Relaxed structures: Fd-3m CoCr2O4(111) on Fm-3m Be2C(111)

2 cells of CoCr2O4(111) on 8 of Be2C(111), with [10-1] along [10-1]; the film is strained by +4.2% and +4.2% in the plane and −2.6% along its normal. The learned potential PET-MAD placed the film on the substrate, for up to three pairs of terminations. DFT then relaxed up to 6 Å on each side of the interface, with the rest of the substrate held and the rest of the film rigid, and the same atoms of each slab alone.

The interface (128 Be, 64 C, 16 Co, 32 Cr and 64 O atoms), relaxed in r2SCAN+rVV10:
304
Lattice="6.1166 0 0 0 10.5942 0 0 0 53.76" pbc="T T F"
Be 1.53 0.885 7.318
Be 4.588 0.885 7.318
Be 0 3.534 7.318
Be 3.059 3.534 7.318
Be 1.53 6.182 7.318
Be 4.588 6.182 7.318
Be 0 8.831 7.318
Be 3.059 8.831 7.318
C 0.001 1.767 7.791
C 3.06 1.767 7.791
C 1.531 4.415 7.791
C 4.589 4.415 7.791
C 0.001 7.064 7.791
C 3.06 7.064 7.791
C 1.531 9.712 7.791
C 4.589 9.712 7.791
Be 0.001 0.002 8.412
Be 3.059 0.002 8.412
Be 1.53 2.65 8.412
Be 4.588 2.65 8.412
Be 0.001 5.299 8.412
Be 3.059 5.299 8.412
Be 1.53 7.947 8.412
Be 4.588 7.947 8.412
Be 0.001 1.767 9.667
Be 3.059 1.767 9.667
Be 1.53 4.415 9.667
Be 4.589 4.415 9.667
Be 0.001 7.064 9.667
Be 3.059 7.064 9.667
Be 1.53 9.712 9.667
Be 4.589 9.712 9.667
C 0 0 10.304
C 3.058 0 10.304
C 1.529 2.649 10.304
C 4.588 2.649 10.304
C 0 5.298 10.304
C 3.058 5.298 10.304
C 1.529 7.946 10.304
C 4.588 7.946 10.304
Be 1.53 0.883 10.913
Be 4.588 0.883 10.913
Be 0 3.532 10.913
Be 3.059 3.532 10.913
Be 1.53 6.181 10.913
Be 4.588 6.181 10.913
Be 0 8.829 10.913
Be 3.059 8.829 10.913
Be 0 0 12.155
Be 3.058 0 12.155
Be 1.529 2.649 12.155
Be 4.587 2.649 12.155
Be 0 5.297 12.155
Be 3.058 5.297 12.155
Be 1.529 7.946 12.155
Be 4.587 7.946 12.155
C 1.529 0.883 12.779
C 4.587 0.883 12.779
C 0 3.531 12.779
C 3.058 3.531 12.779
C 1.529 6.18 12.779
C 4.587 6.18 12.779
C 0 8.829 12.779
C 3.058 8.829 12.779
Be 0 1.766 13.403
Be 3.058 1.766 13.403
Be 1.529 4.414 13.403
Be 4.587 4.414 13.403
Be 0 7.063 13.403
Be 3.058 7.063 13.403
Be 1.529 9.711 13.403
Be 4.587 9.711 13.403
Be 1.529 0.883 14.652
Be 4.587 0.883 14.652
Be 0 3.531 14.652
Be 3.058 3.531 14.652
Be 1.529 6.18 14.652
Be 4.587 6.18 14.652
Be 0 8.829 14.652
Be 3.058 8.829 14.652
C 0 1.766 15.276
C 3.058 1.766 15.276
C 1.529 4.414 15.276
C 4.587 4.414 15.276
C 0 7.063 15.276
C 3.058 7.063 15.276
C 1.529 9.711 15.276
C 4.587 9.711 15.276
Be 0 0 15.9
Be 3.058 0 15.9
Be 1.529 2.649 15.9
Be 4.587 2.649 15.9
Be 0 5.297 15.9
Be 3.058 5.297 15.9
Be 1.529 7.946 15.9
Be 4.587 7.946 15.9
Be 0 1.766 17.149
Be 3.058 1.766 17.149
Be 1.529 4.414 17.149
Be 4.587 4.414 17.149
Be 0 7.063 17.149
Be 3.058 7.063 17.149
Be 1.529 9.711 17.149
Be 4.587 9.711 17.149
C 0 0 17.773
C 3.058 0 17.773
C 1.529 2.649 17.773
C 4.587 2.649 17.773
C 0 5.297 17.773
C 3.058 5.297 17.773
C 1.529 7.946 17.773
C 4.587 7.946 17.773
Be 1.529 0.883 18.397
Be 4.587 0.883 18.397
Be 0 3.531 18.397
Be 3.058 3.531 18.397
Be 1.529 6.18 18.397
Be 4.587 6.18 18.397
Be 0 8.829 18.397
Be 3.058 8.829 18.397
Be 0 0 19.646
Be 3.058 0 19.646
Be 1.529 2.649 19.646
Be 4.587 2.649 19.646
Be 0 5.297 19.646
Be 3.058 5.297 19.646
Be 1.529 7.946 19.646
Be 4.587 7.946 19.646
C 1.529 0.883 20.27
C 4.587 0.883 20.27
C 0 3.531 20.27
C 3.058 3.531 20.27
C 1.529 6.18 20.27
C 4.587 6.18 20.27
C 0 8.829 20.27
C 3.058 8.829 20.27
Be 0 1.766 20.894
Be 3.058 1.766 20.894
Be 1.529 4.414 20.894
Be 4.587 4.414 20.894
Be 0 7.063 20.894
Be 3.058 7.063 20.894
Be 1.529 9.711 20.894
Be 4.587 9.711 20.894
Be 6.102 3.529 22.146
Be 4.577 6.189 22.141
Be 3.065 8.823 22.144
Be 1.533 0.867 22.154
Be 4.594 0.874 22.161
Be 3.05 3.528 22.15
Be 1.529 6.189 22.151
Be 0.017 8.833 22.156
C 1.511 4.414 22.733
C 0.008 7.085 22.745
C 3.046 1.749 22.756
C 6.104 1.766 22.76
C 4.58 4.414 22.755
C 3.077 7.072 22.766
C 1.544 9.701 22.773
C 4.603 9.704 22.76
Be 0.032 0.012 23.44
Be 1.499 2.622 23.391
Be 4.561 2.643 23.422
Be 3.057 5.307 23.386
Be 6.081 5.337 23.378
Be 1.585 7.956 23.442
Be 4.597 7.958 23.405
Be 3.073 10.545 23.417
Be 1.363 4.356 24.577
Be 6.105 7.149 24.601
Be 2.95 1.645 24.66
Be 4.645 9.665 24.658
Be 0.037 1.784 24.765
Be 4.665 4.501 24.76
Be 3.196 7.093 24.805
Be 1.583 9.724 24.803
C 1.509 2.637 25.234
C 4.478 2.565 25.247
C 2.989 5.254 25.16
C 0.005 5.367 25.187
C 0.019 0.028 25.279
C 1.573 7.933 25.313
C 4.685 7.982 25.326
C 3.106 10.563 25.275
Be 2.966 3.499 25.511
Be 1.487 6.134 25.574
Be 4.593 0.778 25.762
Be 6.116 9.036 26.149
Be 1.573 0.915 26.22
Be 3.399 8.978 26.215
Be 5.177 6.462 26.267
Be 0.676 3.64 26.567
Co 4.221 2.69 27.096
Cr 3.151 5.295 27.123
Co 1.428 7.539 27.269
O 1.522 4.538 27.47
O 1.711 0.97 27.808
O 5.9 3.168 27.789
O 4.871 6.199 27.796
O 0.424 9.106 27.801
O 3.509 9.007 27.868
O 3.609 3.863 28.401
O 2.316 6.441 28.425
Cr 5.116 9.91 28.941
Cr 2.01 9.951 28.879
Cr 0.471 1.876 29.028
Cr 5.162 4.607 29.129
Cr 3.753 7.33 29.141
Cr 2.134 4.695 29.313
O 0.495 0.142 29.979
O 3.58 0.064 30.022
O 1.843 2.929 30.131
O 2.296 8.327 30.143
O 5.291 2.946 30.238
O 0.551 5.353 30.195
O 3.824 5.63 30.211
O 5.068 8.343 30.157
Co 3.574 1.989 30.686
Co 0.616 7.334 30.714
Cr 3.623 9.122 31.349
Cr 0.534 3.745 31.397
Co 0.558 0.233 31.973
Co 3.642 5.562 32.118
O 0.567 2.205 32.586
O 1.959 4.562 32.596
O 5.293 4.562 32.596
O 3.625 7.502 32.586
O 2.235 9.859 32.596
O 5.017 9.859 32.596
O 3.626 1.997 32.67
O 0.568 7.294 32.67
Cr 3.626 0.243 33.701
Cr 2.095 2.893 33.698
Cr 5.155 2.891 33.698
Cr 0.567 5.54 33.701
Cr 2.097 8.188 33.698
Cr 5.154 8.19 33.698
O 0.568 3.787 34.728
O 3.626 9.084 34.728
O 2.235 1.222 34.802
O 5.017 1.223 34.802
O 3.626 3.578 34.811
O 1.959 6.52 34.802
O 5.294 6.519 34.802
O 0.568 8.875 34.811
Co 0.568 0.236 35.383
Co 3.626 5.534 35.383
Cr 3.625 2.01 36.033
Cr 0.567 7.307 36.033
Co 0.568 3.781 36.682
Co 3.627 9.078 36.682
O 0.568 0.231 37.338
O 3.625 0.439 37.254
O 2.235 2.796 37.264
O 5.017 2.796 37.264
O 3.626 5.528 37.338
O 0.567 5.736 37.254
O 1.959 8.093 37.264
O 5.293 8.093 37.264
Cr 2.097 1.126 38.366
Cr 5.154 1.127 38.366
Cr 3.626 3.774 38.369
Cr 2.095 6.424 38.366
Cr 5.155 6.423 38.366
Cr 0.567 9.071 38.369
O 3.626 2.021 39.396
O 0.568 7.318 39.396
O 0.568 1.813 39.479
O 2.235 4.753 39.47
O 5.017 4.754 39.47
O 3.626 7.11 39.479
O 1.959 10.051 39.47
O 5.294 10.05 39.47
Co 0.582 3.739 40.06
Co 3.61 9.069 40.118
Cr 0.522 0.237 40.748
Cr 3.633 5.538 40.665
Co 3.702 2.015 41.327
Co 0.684 7.386 41.374
O 5.111 6.339 41.771
O 5.333 1.075 41.948
O 1.98 1.154 41.901
O 3.652 3.954 41.945
O 2.352 6.394 41.925
O 0.617 3.717 42.024
O 0.605 9.283 42.025
O 3.521 9.029 42.154
Cr 5.245 4.693 42.89
Cr 3.884 7.288 42.923
Cr 2.203 10.216 43.036
Cr 0.544 2.013 43.062
Cr 2.219 4.78 43.084
Cr 5.274 9.92 43.4
O 0.625 5.445 43.925
O 3.815 5.63 43.974
O 3.69 0.229 44.088
O 0.688 0.306 44.06
O 5.349 3.013 44.215
O 5.009 8.141 44.194
Co 3.624 2.099 44.418
O 1.958 3.139 44.358
Co 5.458 6.572 45.237
Cr 0.5 4.066 45.264
O 5.923 5.189 46.452

The strained slab of Fd-3m CoCr2O4(111) alone (16 Co, 32 Cr and 64 O atoms), relaxed in r2SCAN+rVV10:
112
Lattice="6.1166 0 0 0 10.5942 0 0 0 34.56" pbc="T T F"
O 2.719 4.146 6.965
Cr 3.459 5.353 7.979
Co 2.422 2.766 8.187
O 5.012 6.331 9.121
Co 0.552 7.289 9.118
O 1.972 1.247 9.23
O 2.275 6.358 9.173
O 3.633 4.016 9.327
O 0.583 9.118 9.316
O 3.688 9.1 9.325
O 0.724 3.81 9.393
Cr 2.143 10.029 10.168
Cr 5.223 4.698 10.298
Cr 3.653 7.38 10.266
Cr 5.192 9.842 10.286
Cr 0.766 2.119 10.394
Cr 2.15 4.744 10.409
O 0.557 0.316 11.227
O 3.673 0.136 11.337
O 3.703 5.64 11.326
O 5.356 3.048 11.414
O 0.588 5.463 11.424
O 5.009 8.326 11.433
O 2.296 8.366 11.379
O 2.006 3.071 11.509
Co 3.707 2.046 11.961
Co 0.628 7.404 11.959
Cr 3.624 9.172 12.61
Cr 0.573 3.871 12.655
Co 0.577 0.33 13.206
Co 3.645 5.646 13.27
O 0.578 2.293 13.833
O 1.97 4.649 13.843
O 5.304 4.65 13.843
O 3.636 7.59 13.833
O 2.246 9.947 13.843
O 5.028 9.947 13.843
O 3.637 2.085 13.917
O 0.579 7.382 13.917
Cr 3.637 0.331 14.948
Cr 2.106 2.98 14.945
Cr 5.166 2.979 14.945
Cr 0.578 5.628 14.948
Cr 2.108 8.276 14.945
Cr 5.165 8.278 14.945
O 2.246 1.31 16.049
O 5.028 1.311 16.049
O 0.579 3.874 15.975
O 1.97 6.608 16.049
O 5.305 6.607 16.049
O 3.637 9.171 15.975
O 3.637 3.666 16.058
O 0.579 8.963 16.058
Co 0.579 0.324 16.63
Co 3.637 5.621 16.63
Cr 3.636 2.098 17.28
Cr 0.578 7.395 17.28
Co 0.579 3.869 17.929
Co 3.638 9.166 17.929
O 3.636 0.527 18.501
O 2.246 2.884 18.511
O 5.028 2.884 18.511
O 0.578 5.824 18.501
O 1.97 8.181 18.511
O 5.304 8.181 18.511
O 0.579 0.319 18.585
O 3.637 5.616 18.585
Cr 2.108 1.214 19.613
Cr 5.165 1.215 19.613
Cr 3.637 3.862 19.616
Cr 2.106 6.512 19.613
Cr 5.166 6.511 19.613
Cr 0.578 9.159 19.616
O 3.637 2.109 20.643
O 0.579 7.406 20.643
O 0.579 1.901 20.726
O 2.246 4.841 20.717
O 5.028 4.842 20.717
O 3.637 7.198 20.726
O 1.97 10.139 20.717
O 5.305 10.138 20.717
Co 0.593 3.827 21.307
Co 3.621 9.157 21.365
Cr 3.644 5.626 21.912
Cr 0.533 0.325 21.995
Co 3.713 2.103 22.574
Co 0.695 7.473 22.621
O 5.122 6.426 23.018
O 1.991 1.242 23.148
O 5.344 1.162 23.195
O 3.663 4.042 23.192
O 2.363 6.481 23.172
O 0.628 3.805 23.271
O 0.616 9.37 23.272
O 3.532 9.117 23.401
Cr 5.255 4.781 24.137
Cr 3.895 7.376 24.17
Cr 0.555 2.1 24.308
Cr 2.23 4.868 24.331
Cr 2.213 10.304 24.283
Cr 5.285 10.008 24.647
O 0.636 5.533 25.172
O 3.826 5.718 25.221
O 3.701 0.317 25.335
O 0.699 0.394 25.307
O 5.02 8.229 25.441
O 5.36 3.101 25.462
O 1.969 3.227 25.605
Co 3.635 2.187 25.665
Cr 0.511 4.154 26.511
Co 5.469 6.66 26.484
O 5.934 5.277 27.699

The interface (128 Be, 64 C, 16 Co, 32 Cr and 64 O atoms), relaxed in r2SCAN+rVV10:
304
Lattice="6.1166 0 0 0 10.5942 0 0 0 56" pbc="T T F"
Be 1.53 0.885 7.537
Be 4.588 0.885 7.537
Be 0 3.534 7.537
Be 3.059 3.534 7.537
Be 1.53 6.182 7.537
Be 4.588 6.182 7.537
Be 0 8.831 7.537
Be 3.059 8.831 7.537
C 0.001 1.767 8.01
C 3.06 1.767 8.01
C 1.531 4.415 8.01
C 4.589 4.415 8.01
C 0.001 7.064 8.01
C 3.06 7.064 8.01
C 1.531 9.712 8.01
C 4.589 9.712 8.01
Be 0.001 0.002 8.632
Be 3.059 0.002 8.632
Be 1.53 2.65 8.632
Be 4.588 2.65 8.632
Be 0.001 5.299 8.632
Be 3.059 5.299 8.632
Be 1.53 7.947 8.632
Be 4.588 7.947 8.632
Be 0.001 1.767 9.887
Be 3.059 1.767 9.887
Be 1.53 4.415 9.887
Be 4.589 4.415 9.887
Be 0.001 7.064 9.887
Be 3.059 7.064 9.887
Be 1.53 9.712 9.887
Be 4.589 9.712 9.887
C 0 0 10.523
C 3.058 0 10.523
C 1.529 2.649 10.523
C 4.588 2.649 10.523
C 0 5.298 10.523
C 3.058 5.298 10.523
C 1.529 7.946 10.523
C 4.588 7.946 10.523
Be 1.53 0.883 11.132
Be 4.588 0.883 11.132
Be 0 3.532 11.132
Be 3.059 3.532 11.132
Be 1.53 6.181 11.132
Be 4.588 6.181 11.132
Be 0 8.829 11.132
Be 3.059 8.829 11.132
Be 0 0 12.374
Be 3.058 0 12.374
Be 1.529 2.649 12.374
Be 4.587 2.649 12.374
Be 0 5.297 12.374
Be 3.058 5.297 12.374
Be 1.529 7.946 12.374
Be 4.587 7.946 12.374
C 1.529 0.883 12.998
C 4.587 0.883 12.998
C 0 3.531 12.998
C 3.058 3.531 12.998
C 1.529 6.18 12.998
C 4.587 6.18 12.998
C 0 8.829 12.998
C 3.058 8.829 12.998
Be 0 1.766 13.622
Be 3.058 1.766 13.622
Be 1.529 4.414 13.622
Be 4.587 4.414 13.622
Be 0 7.063 13.622
Be 3.058 7.063 13.622
Be 1.529 9.711 13.622
Be 4.587 9.711 13.622
Be 1.529 0.883 14.871
Be 4.587 0.883 14.871
Be 0 3.531 14.871
Be 3.058 3.531 14.871
Be 1.529 6.18 14.871
Be 4.587 6.18 14.871
Be 0 8.829 14.871
Be 3.058 8.829 14.871
C 0 1.766 15.495
C 3.058 1.766 15.495
C 1.529 4.414 15.495
C 4.587 4.414 15.495
C 0 7.063 15.495
C 3.058 7.063 15.495
C 1.529 9.711 15.495
C 4.587 9.711 15.495
Be 0 0 16.12
Be 3.058 0 16.12
Be 1.529 2.649 16.12
Be 4.587 2.649 16.12
Be 0 5.297 16.12
Be 3.058 5.297 16.12
Be 1.529 7.946 16.12
Be 4.587 7.946 16.12
Be 0 1.766 17.368
Be 3.058 1.766 17.368
Be 1.529 4.414 17.368
Be 4.587 4.414 17.368
Be 0 7.063 17.368
Be 3.058 7.063 17.368
Be 1.529 9.711 17.368
Be 4.587 9.711 17.368
C 0 0 17.992
C 3.058 0 17.992
C 1.529 2.649 17.992
C 4.587 2.649 17.992
C 0 5.297 17.992
C 3.058 5.297 17.992
C 1.529 7.946 17.992
C 4.587 7.946 17.992
Be 1.529 0.883 18.617
Be 4.587 0.883 18.617
Be 0 3.531 18.617
Be 3.058 3.531 18.617
Be 1.529 6.18 18.617
Be 4.587 6.18 18.617
Be 0 8.829 18.617
Be 3.058 8.829 18.617
Be 0 0 19.865
Be 3.058 0 19.865
Be 1.529 2.649 19.865
Be 4.587 2.649 19.865
Be 0 5.297 19.865
Be 3.058 5.297 19.865
Be 1.529 7.946 19.865
Be 4.587 7.946 19.865
C 1.529 0.883 20.489
C 4.587 0.883 20.489
C 0 3.531 20.489
C 3.058 3.531 20.489
C 1.529 6.18 20.489
C 4.587 6.18 20.489
C 0 8.829 20.489
C 3.058 8.829 20.489
Be 0 1.766 21.114
Be 3.058 1.766 21.114
Be 1.529 4.414 21.114
Be 4.587 4.414 21.114
Be 0 7.063 21.114
Be 3.058 7.063 21.114
Be 1.529 9.711 21.114
Be 4.587 9.711 21.114
Be 1.53 0.88 22.364
Be 4.588 0.883 22.366
Be 3.058 3.531 22.357
Be 6.116 3.532 22.357
Be 1.527 6.178 22.369
Be 4.587 6.177 22.371
Be 0.004 8.825 22.371
Be 3.055 8.824 22.372
C 3.059 1.761 22.981
C 6.116 1.762 22.98
C 1.527 4.404 22.956
C 4.586 4.41 22.969
C 3.063 7.067 22.992
C 6.112 7.066 22.991
C 1.53 9.709 22.989
C 4.588 9.71 22.99
Be 0.001 0 23.608
Be 3.059 0 23.609
Be 1.528 2.64 23.596
Be 4.587 2.653 23.607
Be 0.003 5.29 23.607
Be 3.049 5.287 23.601
Be 1.526 7.932 23.627
Be 4.593 7.952 23.608
Be 1.526 4.399 24.848
Be 0 1.766 24.892
Be 3.058 1.765 24.892
Be 4.583 4.435 24.875
Be 3.083 7.033 24.927
Be 6.08 7.027 24.935
Be 1.534 9.715 24.893
Be 4.589 9.724 24.905
C 3.028 5.267 25.441
C 0.003 0.005 25.511
C 3.058 0.003 25.517
C 1.527 2.64 25.497
C 4.586 2.649 25.506
C 0.014 5.271 25.457
C 1.531 7.936 25.528
C 4.595 7.975 25.557
Be 1.529 0.889 26.007
Be 4.588 0.893 26.018
Be 0.002 3.542 25.976
Be 3.048 3.538 25.98
Be 1.526 6.133 25.972
Be 0.014 8.839 25.991
Be 3.053 8.833 26.007
Be 4.548 6.095 26.188
O 4.476 6.047 27.712
Cr 5.093 7.492 28.627
Co 3.857 4.885 29.051
O 0.437 8.447 29.766
O 3.837 8.473 29.82
Co 2.124 9.391 29.788
O 3.403 3.252 29.851
O 2.126 0.634 29.958
O 5.225 0.619 29.967
O 2.304 5.913 30.034
O 5.209 6.162 30.024
Cr 3.674 1.523 30.825
Cr 0.623 1.371 30.923
Cr 5.209 9.502 30.912
Cr 0.655 6.826 30.968
Cr 2.311 4.21 31.055
Cr 3.717 6.877 31.075
O 2.1 2.422 31.905
O 5.22 2.253 31.984
O 5.265 7.765 31.993
O 3.848 10.471 32.037
O 0.807 5.156 32.07
O 2.149 7.579 32.084
O 0.441 10.443 32.081
O 3.565 5.181 32.162
Co 5.268 4.155 32.619
Co 2.172 9.524 32.613
Cr 5.18 0.691 33.262
Cr 2.134 5.985 33.312
Co 2.132 2.438 33.875
Co 5.202 7.762 33.937
O 0.469 1.466 34.501
O 3.803 1.466 34.501
O 2.135 4.407 34.491
O 0.745 6.763 34.501
O 3.527 6.763 34.501
O 5.194 9.704 34.491
O 5.194 4.198 34.575
O 2.136 9.495 34.575
Cr 5.194 2.445 35.606
Cr 0.607 5.093 35.603
Cr 3.664 5.094 35.603
Cr 2.136 7.742 35.606
Cr 0.606 10.391 35.603
Cr 3.665 10.39 35.603
O 5.194 0.691 36.633
O 2.136 5.988 36.633
O 2.136 0.483 36.716
O 0.469 3.424 36.707
O 3.804 3.424 36.707
O 5.194 5.78 36.716
O 0.745 8.721 36.707
O 3.527 8.722 36.707
Co 2.136 2.438 37.288
Co 5.195 7.735 37.288
Cr 5.194 4.212 37.938
Cr 2.135 9.509 37.938
Co 5.195 0.686 38.587
Co 2.137 5.983 38.587
O 2.136 2.433 39.243
O 5.194 2.641 39.159
O 0.469 4.998 39.169
O 3.803 4.998 39.169
O 5.194 7.73 39.243
O 2.135 7.938 39.159
O 0.745 10.295 39.169
O 3.527 10.295 39.169
Cr 2.136 0.679 40.274
Cr 0.606 3.329 40.271
Cr 3.665 3.327 40.271
Cr 5.194 5.976 40.274
Cr 0.607 8.624 40.271
Cr 3.664 8.626 40.271
O 5.194 4.223 41.301
O 2.136 9.52 41.301
O 0.745 1.658 41.375
O 3.527 1.659 41.375
O 2.136 4.014 41.384
O 0.469 6.956 41.375
O 3.804 6.955 41.375
O 5.194 9.312 41.384
Co 5.178 0.676 42.022
Co 2.15 5.941 41.965
Cr 5.201 7.74 42.57
Cr 2.091 2.439 42.653
Co 5.271 4.217 43.232
Co 2.252 9.588 43.279
O 0.562 8.541 43.675
O 3.55 3.355 43.807
O 5.222 6.156 43.85
O 3.92 8.595 43.829
O 2.171 0.89 43.93
O 0.787 3.279 43.853
O 2.187 5.918 43.929
O 5.086 0.634 44.059
Cr 0.697 6.896 44.795
Cr 5.452 9.489 44.829
Cr 3.774 1.824 44.941
Cr 2.114 4.214 44.967
Cr 3.787 6.982 44.988
Cr 0.73 1.526 45.306
O 2.194 7.646 45.83
O 5.383 7.832 45.879
O 5.263 2.431 45.992
O 2.259 2.507 45.966
O 0.802 5.215 46.123
O 0.462 10.343 46.1
Co 5.193 4.301 46.323
O 3.527 5.34 46.263
Co 0.914 8.776 47.143
Cr 2.07 6.269 47.169
O 1.38 7.393 48.358

The strained slab of Fd-3m CoCr2O4(111) alone (16 Co, 32 Cr and 64 O atoms), relaxed in r2SCAN+rVV10:
112
Lattice="6.1166 0 0 0 10.5942 0 0 0 34.56" pbc="T T F"
O 4.199 6.171 6.964
Cr 4.939 7.378 7.979
Co 3.902 4.792 8.186
O 0.376 8.356 9.12
Co 2.032 9.315 9.118
O 3.452 3.272 9.23
O 3.755 8.384 9.173
O 2.063 0.549 9.315
O 5.168 0.531 9.324
O 5.114 6.041 9.326
O 2.204 5.835 9.393
Cr 3.623 1.46 10.167
Cr 0.556 1.273 10.286
Cr 0.587 6.723 10.298
Cr 5.133 9.406 10.265
Cr 2.246 4.144 10.393
Cr 3.63 6.769 10.409
O 2.037 2.342 11.226
O 5.154 2.162 11.336
O 5.183 7.665 11.326
O 0.719 5.073 11.414
O 2.068 7.488 11.423
O 0.373 10.351 11.432
O 3.776 10.392 11.378
O 3.486 5.096 11.509
Co 5.187 4.072 11.961
Co 2.108 9.429 11.958
Cr 5.104 0.603 12.609
Cr 2.053 5.896 12.654
Co 2.057 2.355 13.206
Co 5.125 7.671 13.269
O 0.392 1.378 13.842
O 3.726 1.378 13.842
O 2.058 4.318 13.832
O 0.668 6.675 13.842
O 3.45 6.675 13.842
O 5.117 9.615 13.832
O 5.117 4.11 13.916
O 2.059 9.407 13.916
Cr 5.117 2.356 14.947
Cr 0.53 5.005 14.944
Cr 3.587 5.006 14.944
Cr 2.058 7.653 14.947
Cr 0.528 10.303 14.944
Cr 3.588 10.302 14.944
O 5.117 0.603 15.974
O 0.392 3.336 16.049
O 3.726 3.335 16.048
O 2.059 5.9 15.974
O 0.668 8.632 16.048
O 3.45 8.633 16.049
O 2.059 0.394 16.057
O 5.117 5.691 16.057
Co 2.059 2.35 16.629
Co 5.117 7.647 16.629
Cr 5.117 4.123 17.279
Cr 2.058 9.42 17.279
Co 5.118 0.597 17.928
Co 2.059 5.894 17.928
O 5.117 2.552 18.5
O 0.392 4.909 18.51
O 3.726 4.909 18.51
O 2.058 7.849 18.5
O 0.668 10.206 18.51
O 3.45 10.206 18.51
O 2.059 2.344 18.584
O 5.117 7.641 18.584
Cr 2.058 0.59 19.615
Cr 0.528 3.24 19.613
Cr 3.588 3.239 19.612
Cr 5.117 5.888 19.615
Cr 0.53 8.536 19.612
Cr 3.587 8.537 19.613
O 5.117 4.134 20.642
O 2.059 9.431 20.642
O 0.668 1.569 20.716
O 3.45 1.57 20.716
O 2.059 3.926 20.725
O 0.392 6.867 20.716
O 3.726 6.867 20.716
O 5.117 9.223 20.725
Co 2.073 5.852 21.306
Co 5.101 0.588 21.363
Cr 5.124 7.652 21.911
Cr 2.014 2.351 21.994
Co 5.194 4.128 22.573
Co 2.175 9.499 22.62
O 0.484 8.452 23.017
O 3.473 3.267 23.148
O 0.71 3.19 23.195
O 5.145 6.067 23.191
O 3.843 8.506 23.171
O 2.093 0.801 23.272
O 2.11 5.83 23.27
O 5.009 0.545 23.4
Cr 0.62 6.807 24.137
Cr 5.374 9.4 24.17
Cr 3.697 1.735 24.282
Cr 2.037 4.126 24.308
Cr 3.709 6.893 24.329
Cr 0.653 1.438 24.648
O 2.117 7.558 25.172
O 5.306 7.743 25.22
O 5.185 2.342 25.334
O 2.182 2.419 25.307
O 0.385 10.254 25.441
O 0.725 5.126 25.464
O 3.449 5.252 25.604
Co 5.116 4.212 25.664
Cr 1.992 6.18 26.511
Co 0.836 8.687 26.484
O 1.303 7.305 27.699
